Relaxed point defects in SSe8 (C2)

Each is one defect in a periodic cell, named by the atoms that it adds and removes. Nearby atoms may have rearranged, and its site needn't be the most stable one. Unless it was free, the lattice is the bulk crystal's, which may come from another functional.

S in place of one Se atom (S9Se63, charge -2), relaxed in r2SCAN+rVV10:
72
Lattice="-7.3947 -8.6917 -0.0072 -7.3947 8.6917 -0.0072 0.066 0 -14.894" pbc="T T T"
S -7.263 -7.869 -14.869
S -11.057 -1.364 -14.886
S -7.324 0.914 -14.855
S -3.242 2.988 -14.877
S -11.068 3.066 -14.883
S -3.487 -1.452 -14.781
S -7.375 5.217 -14.836
Se -6.084 3.944 -13.556
Se -6.456 -4.831 -13.318
Se -10.198 -2.66 -13.335
Se -13.869 -0.589 -13.317
Se -6.517 -0.47 -13.296
Se -2.605 1.604 -13.291
Se -10.236 1.753 -13.286
Se -2.606 -2.901 -13.139
Se -12.175 -2.992 -11.838
Se -8.259 -0.455 -11.652
Se -12.016 1.635 -11.655
Se -4.428 1.745 -11.688
Se -8.205 -4.816 -11.624
Se -4.477 -2.639 -11.609
Se -0.775 -0.547 -11.617
S -8.545 4.071 -11.374
Se -11.189 -1.386 -10.052
Se -7.379 5.316 -10.068
Se -7.358 -7.728 -9.973
Se -3.635 -1.178 -9.976
Se -7.467 1.127 -10.049
Se -11.341 3.144 -9.978
Se -3.653 3.223 -10.009
Se -7.386 -3.366 -9.946
Se -6.567 -0.324 -8.351
Se -6.551 -4.869 -8.266
Se -10.286 -2.685 -8.313
Se -2.785 -2.665 -8.29
Se -13.862 -0.497 -8.298
Se -10.333 1.74 -8.326
Se -2.795 1.73 -8.3
Se -6.53 3.861 -8.324
Se -8.252 -4.8 -6.572
Se -11.97 -2.681 -6.592
Se -4.506 -2.63 -6.628
Se -0.789 -0.477 -6.604
Se -8.233 -0.386 -6.647
Se -11.952 1.694 -6.584
Se -4.493 1.717 -6.622
Se -8.214 3.859 -6.629
Se -7.371 -7.707 -4.917
Se -7.375 -3.306 -4.947
Se -11.105 -1.211 -4.929
Se -3.68 -1.168 -4.943
Se -7.386 1.056 -4.934
Se -11.075 3.196 -4.943
Se -3.682 3.159 -4.917
Se -7.399 5.317 -4.937
Se -6.45 -4.763 -3.297
Se -10.251 -2.684 -3.25
Se -2.8 -2.645 -3.256
Se -10.253 1.719 -3.252
Se -13.95 -0.521 -3.244
Se -6.546 -0.424 -3.222
Se -2.815 1.652 -3.249
Se -6.557 3.863 -3.239
Se -8.134 -4.853 -1.6
Se -11.946 -2.721 -1.562
Se -11.953 1.716 -1.573
Se -4.463 -2.609 -1.511
Se -0.848 -0.469 -1.532
Se -8.247 -0.405 -1.543
Se -4.412 1.758 -1.484
Se -8.238 3.899 -1.506
S -7.335 -3.502 -0.009

S in place of one Se atom (S9Se63, charge -4), relaxed in r2SCAN+rVV10:
72
Lattice="-7.3947 -8.6917 -0.0072 -7.3947 8.6917 -0.0072 0.066 0 -14.894" pbc="T T T"
S -3.584 3.014 -14.851
S -11.068 2.955 -14.817
S -7.17 -8.068 -14.706
Se -9.821 -2.595 -13.563
Se -6.459 -4.881 -13.263
Se -2.832 -2.563 -13.347
Se -13.434 -0.846 -13.324
Se -6.536 -0.447 -13.331
Se -2.744 1.644 -13.261
Se -10.273 1.609 -13.247
Se -6.671 4.036 -13.203
Se -8.278 -4.527 -11.668
Se -8.316 -0.504 -11.651
Se -12.023 -2.564 -11.617
Se -4.607 -2.614 -11.641
Se -12.15 1.505 -11.627
Se -4.499 1.723 -11.634
Se -8.265 4.388 -11.492
Se -0.86 -0.57 -11.383
S -7.619 -7.506 -10.413
Se -7.356 -3.213 -9.969
Se -3.873 -1.139 -9.974
Se -7.462 1.022 -9.992
Se -11.253 3.081 -10.042
Se -3.71 3.218 -10.013
Se -7.382 6.116 -9.972
Se -11.087 -1.286 -9.928
Se -2.821 -2.606 -8.362
Se -2.539 1.681 -8.394
Se -6.52 -4.839 -8.338
Se -10.213 -2.887 -8.278
Se -6.605 -0.414 -8.293
Se -10.36 1.71 -8.324
Se -6.456 3.779 -8.229
Se -13.656 -0.638 -8.111
Se -11.918 -3.112 -6.668
Se -0.725 -0.398 -6.696
Se -4.211 1.574 -6.692
Se -8.198 3.996 -6.694
Se -8.183 -4.851 -6.627
Se -4.52 -2.65 -6.649
Se -8.301 -0.438 -6.604
Se -12.036 1.617 -6.618
Se -11.173 -1.453 -5.027
Se -3.658 -1.158 -4.987
Se -7.444 1.085 -4.986
Se -3.598 3.07 -4.962
Se -7.377 5.402 -4.957
Se -7.4 -7.683 -4.931
Se -7.351 -3.395 -4.925
Se -11.164 3.142 -4.939
Se -10.274 -2.763 -3.276
Se -2.793 -2.621 -3.302
Se -6.531 -0.381 -3.327
Se -10.36 1.64 -3.264
Se -6.505 -4.9 -3.25
Se -13.923 -0.482 -3.237
Se -2.769 1.598 -3.168
Se -6.599 3.892 -3.245
Se -4.518 -2.683 -1.642
Se -8.217 -0.514 -1.625
Se -8.29 3.905 -1.568
Se -8.138 -4.816 -1.512
Se -11.932 -2.641 -1.54
Se -0.768 -0.465 -1.458
Se -12.023 1.661 -1.532
Se -4.52 1.749 -1.545
S -10.915 -1.311 -0.073
S -3.787 -1.292 -0.056
S -7.093 -3.526 -0.011
S -7.471 0.847 -0.011
S -7.452 5.297 -0.025

S in place of one Se atom (S9Se63, charge -6), loosely relaxed in r2SCAN+rVV10:
72
Lattice="-7.3947 -8.6917 -0.0072 -7.3947 8.6917 -0.0072 0.066 0 -14.894" pbc="T T T"
S -3.724 -1.635 -14.881
S -3.778 2.968 -14.894
S -7.253 0.927 -14.835
S -10.75 2.831 -14.777
S -7.275 5.286 -14.804
S -10.779 -1.501 -14.727
S -6.099 -4.166 -14.493
Se -13.341 0.417 -14.279
Se -6.455 -0.559 -13.324
Se -6.406 3.927 -13.24
Se -10.057 -3.049 -13.131
Se -2.849 -2.69 -13.146
Se -10.042 1.608 -13.091
Se -2.628 1.436 -13.041
Se -8.158 -4.891 -11.715
Se -4.684 -2.906 -11.592
Se -11.865 -2.663 -11.587
Se -8.135 -0.617 -11.631
Se -1.133 -0.149 -11.63
Se -11.893 1.867 -11.567
Se -4.525 1.853 -11.579
Se -8.127 3.982 -11.509
Se -7.508 -7.338 -10.097
Se -7.363 -3.412 -10.078
Se -4.103 -1.113 -10.062
Se -11.059 -1.077 -10.008
Se -7.484 0.927 -10.016
Se -3.69 3.253 -9.911
Se -10.972 3.231 -9.835
Se -7.308 5.299 -9.77
Se -5.897 -0.801 -8.587
Se -14.089 -0.271 -8.44
Se -6.535 -4.798 -8.278
Se -10.181 -2.441 -8.252
Se -2.793 1.681 -8.323
Se -10.173 1.628 -8.184
Se -6.324 3.603 -8.178
Se -2.535 -2.98 -7.969
Se -4.416 -2.653 -6.688
Se -0.912 -0.531 -6.689
Se -4.518 1.457 -6.653
Se -8.264 -4.714 -6.637
Se -11.933 -2.438 -6.607
Se -11.953 1.801 -6.588
Se -8.002 -0.51 -6.509
Se -7.923 3.495 -6.473
Se -7.516 -7.689 -5.004
Se -7.46 -3.201 -4.977
Se -3.784 3.068 -5.023
Se -7.233 5.203 -4.954
Se -11.249 -0.898 -4.919
Se -11.16 3.298 -4.892
Se -3.7 -1.244 -4.849
Se -6.989 0.774 -4.844
Se -2.817 -2.739 -3.266
Se -10.31 -2.449 -3.324
Se -14.133 -0.454 -3.279
Se -2.919 1.643 -3.311
Se -10.099 1.89 -3.32
Se -6.898 -4.811 -3.242
Se -6.412 3.877 -3.161
Se -6.51 -0.729 -3.055
Se -8.726 -4.688 -1.729
Se -1.105 -0.509 -1.643
Se -11.877 -2.502 -1.481
Se -8.306 -0.197 -1.545
Se -4.575 1.625 -1.543
Se -8.158 3.938 -1.497
Se -4.616 -3.209 -1.349
Se -11.84 1.407 -1.279
S -7.852 -7.552 -0.275
S -7.844 -3.271 -0.23
